Relaxed surfaces of HfCoP (Pnma)

Miller indices refer to the conventional cell with roughly a = 6.3 Å, b = 3.7 Å, c = 7.1 Å. A slab's termination, or an adsorbate's site, needn't be the most stable one. Unless it was free, the lattice is the bulk crystal's, which may come from another functional.

A (210) slab (20 Co, 20 Hf and 20 P atoms), relaxed in r2SCAN:
60
Lattice="7.0494 0 0 0 9.607 0 0 0 25.8938" pbc="T T F"
P 0.869 0.395 7.487
P 2.656 5.198 7.487
Hf 2.149 2.658 7.787
Hf 1.376 7.462 7.787
Co 0.497 4.745 8.284
Co 3.028 9.549 8.284
Co 6.64 2.101 8.43
Co 3.934 6.905 8.43
P 4.362 1.694 8.67
Hf 4.895 4.255 8.686
P 6.212 6.498 8.67
Hf 5.679 9.058 8.686
P 0.79 3.223 9.904
P 2.735 8.026 9.904
Hf 1.287 0.626 10.133
Hf 2.237 5.43 10.133
Co 3.095 2.648 10.455
Co 0.43 7.452 10.455
Co 3.98 0.13 10.691
Co 6.594 4.934 10.691
Hf 5.723 2.143 11.038
Hf 4.851 6.947 11.038
P 4.348 4.377 11.266
P 6.226 9.181 11.266
P 2.729 1.17 12.255
P 0.796 5.974 12.255
Hf 1.286 3.387 12.445
Hf 2.238 8.19 12.445
Co 0.428 0.617 12.877
Co 3.097 5.421 12.877
Co 3.952 2.909 13.016
Co 6.622 7.713 13.016
Hf 4.811 0.14 13.448
Hf 5.763 4.943 13.448
P 6.254 2.356 13.639
P 4.321 7.16 13.639
P 2.701 3.953 14.627
P 0.823 8.756 14.627
Hf 2.199 1.383 14.856
Hf 1.326 6.187 14.856
Co 0.455 3.396 15.203
Co 3.07 8.2 15.203
Co 6.62 0.878 15.438
Co 3.954 5.682 15.438
Hf 4.812 2.9 15.761
Hf 5.762 7.704 15.761
P 4.314 0.304 15.99
P 6.26 5.107 15.99
P 0.838 1.832 17.223
Hf 2.154 4.075 17.207
P 2.687 6.636 17.223
Hf 1.371 8.879 17.207
Co 3.116 1.425 17.464
Co 0.409 6.229 17.464
Co 6.553 3.585 17.61
Co 4.021 8.388 17.61
Hf 5.673 0.868 18.107
Hf 4.901 5.672 18.107
P 4.393 3.132 18.406
P 6.181 7.935 18.406

A (101) slab (12 Co, 12 Hf and 12 P atoms), relaxed in r2SCAN:
36
Lattice="3.6521 0 0 0 9.4148 0 0 0 27.5362" pbc="T T F"
P 0.913 6.919 7.484
Hf 2.739 8.905 7.696
Hf 0.913 4.285 7.768
P 0.913 1.313 8.238
Co 2.739 2.451 8.316
Co 2.739 6.407 8.75
Co 0.913 8.163 9.47
P 2.739 4.218 9.629
Co 0.913 2.924 10.092
Hf 2.739 0.895 10.437
Hf 0.913 5.746 10.693
P 2.739 7.674 10.691
P 0.913 1.734 12.157
Hf 2.739 3.657 12.206
Hf 0.913 8.54 12.361
Co 2.739 6.531 12.839
P 0.913 5.23 13.262
Co 2.739 1.169 13.388
Co 0.913 2.968 14.148
P 2.739 8.321 14.274
Co 0.913 7.021 14.697
Hf 2.739 5.012 15.175
Hf 0.913 0.479 15.331
P 2.739 2.402 15.379
P 0.913 5.878 16.845
Hf 2.739 7.805 16.843
Hf 0.913 3.241 17.099
Co 2.739 1.212 17.444
P 0.913 9.333 17.907
Co 2.739 5.389 18.066
Co 0.913 7.145 18.786
Co 0.913 1.685 19.22
P 2.739 2.824 19.298
Hf 0.913 4.646 19.84
Hf 2.739 9.266 19.769
P 2.739 6.632 20.053

A (013) slab (24 Co, 24 Hf and 24 P atoms), relaxed in r2SCAN:
72
Lattice="6.2405 0 0 0 13.0282 0 0 0 25.672" pbc="T T F"
P 1.375 1.465 7.609
P 1.745 7.979 7.609
Hf 3.033 5.691 7.656
Hf 0.087 12.205 7.656
Co 0.911 3.688 8.008
P 4.854 3.903 7.986
Co 2.209 10.202 8.008
P 4.507 10.417 7.986
Co 5.478 1.735 8.157
Co 3.883 8.249 8.157
Hf 6.153 6.166 8.279
Hf 3.208 12.68 8.279
Hf 2.999 2.633 9.337
Hf 0.121 9.147 9.337
P 1.698 4.94 9.74
P 1.423 11.454 9.74
Co 0.9 0.604 9.775
Co 2.221 7.118 9.775
P 4.824 0.807 10.011
Co 3.976 5.146 10.038
P 4.537 7.321 10.011
Co 5.385 11.66 10.038
Hf 6.097 3.148 10.303
Hf 3.263 9.662 10.303
Hf 0.107 6.089 11.451
Hf 3.014 12.603 11.451
P 1.726 1.872 11.643
P 1.394 8.386 11.643
Co 2.259 4.05 11.695
Co 0.862 10.564 11.695
Co 3.99 2.059 11.948
Co 5.371 8.574 11.948
P 4.532 4.287 12.068
P 4.829 10.801 12.068
Hf 6.122 0.087 12.236
Hf 3.239 6.602 12.236
Hf 0.118 2.984 13.436
Hf 3.002 9.498 13.436
P 1.411 5.298 13.604
P 1.709 11.813 13.604
Co 2.25 1.012 13.724
Co 0.87 7.526 13.724
P 4.514 1.2 14.029
Co 5.379 5.535 13.977
P 4.847 7.714 14.029
Co 3.982 12.049 13.977
Hf 3.227 3.497 14.221
Hf 6.134 10.011 14.221
Hf 2.977 6.437 15.369
Hf 0.143 12.951 15.369
Co 0.856 4.44 15.634
Co 2.264 10.954 15.634
P 1.417 2.264 15.661
P 1.704 8.778 15.661
Co 5.341 2.468 15.897
P 4.818 4.646 15.932
Co 4.02 8.982 15.897
P 4.543 11.16 15.932
Hf 3.241 0.438 16.335
Hf 6.12 6.952 16.335
Hf 3.033 3.419 17.393
Hf 0.088 9.933 17.393
Co 0.762 1.337 17.515
Co 2.358 7.851 17.515
P 1.733 5.683 17.686
Co 4.031 5.897 17.664
P 1.387 12.197 17.686
Co 5.329 12.411 17.664
Hf 6.154 3.894 18.016
Hf 3.207 10.408 18.016
P 4.865 1.606 18.063
P 4.496 8.12 18.063

A (112) slab (20 Co, 20 Hf and 20 P atoms), relaxed in r2SCAN:
60
Lattice="7.2306 0 0 -3.5414 9.457 0 0 0 25.6403" pbc="T T F"
P 2.054 2.09 7.543
P -0.784 4.603 7.572
Co 0.583 6.368 7.779
Hf 4.023 3.704 7.872
Hf 2.455 8.454 7.968
Co 1.556 0.028 8.215
Co 4.07 1.074 8.291
Hf -0.497 2.05 8.357
P 2.674 5.898 8.505
Hf -2.078 6.689 8.48
P -0.073 8.381 8.486
Co 1.296 4.057 8.651
P 0.153 0.009 9.897
Co -1.13 4.275 9.853
P 4.713 2.51 10.019
Hf 2.198 1.71 10.18
Hf 0.644 6.364 10.23
Co 3.382 7.319 10.441
Co -1.39 8.413 10.48
Hf 1.318 9.385 10.675
Hf 3.314 4.607 10.778
P 0.832 3.816 10.919
Co -0.559 1.993 11.075
P -1.863 6.276 11.057
Co 4.258 2.183 12.185
P 2.855 0.4 12.344
P 2.003 7.388 12.252
Hf -3.181 9.048 12.506
Hf -1.201 4.247 12.586
Co 1.563 5.223 12.803
Co 3.971 6.335 12.837
Hf 1.484 2.51 13.135
Hf -0.496 7.311 13.054
P 6.22 1.701 13.297
P 3.53 4.171 13.388
Co 1.276 9.375 13.455
Co 2.404 0.108 14.566
P 0.166 5.283 14.583
P -2.529 7.743 14.721
Hf 2.22 6.951 14.862
Hf 4.216 2.173 14.965
Co -0.306 3.145 15.161
Co 2.152 4.239 15.199
Hf 4.89 5.194 15.41
Hf 6.877 0.391 15.461
P 0.821 9.048 15.621
P 1.692 2.092 15.744
Co -0.567 7.284 15.788
Co 4.238 7.502 16.99
P 2.86 5.661 17.136
P 5.607 3.177 17.154
Hf 0.381 4.869 17.16
Hf 2.342 0.051 17.283
Co 5.005 1.027 17.35
Co 0.289 2.073 17.425
Hf 3.079 3.104 17.673
Hf 1.511 7.854 17.769
Co 4.95 5.19 17.861
P 7.021 0.012 18.097
P -0.913 6.956 18.069
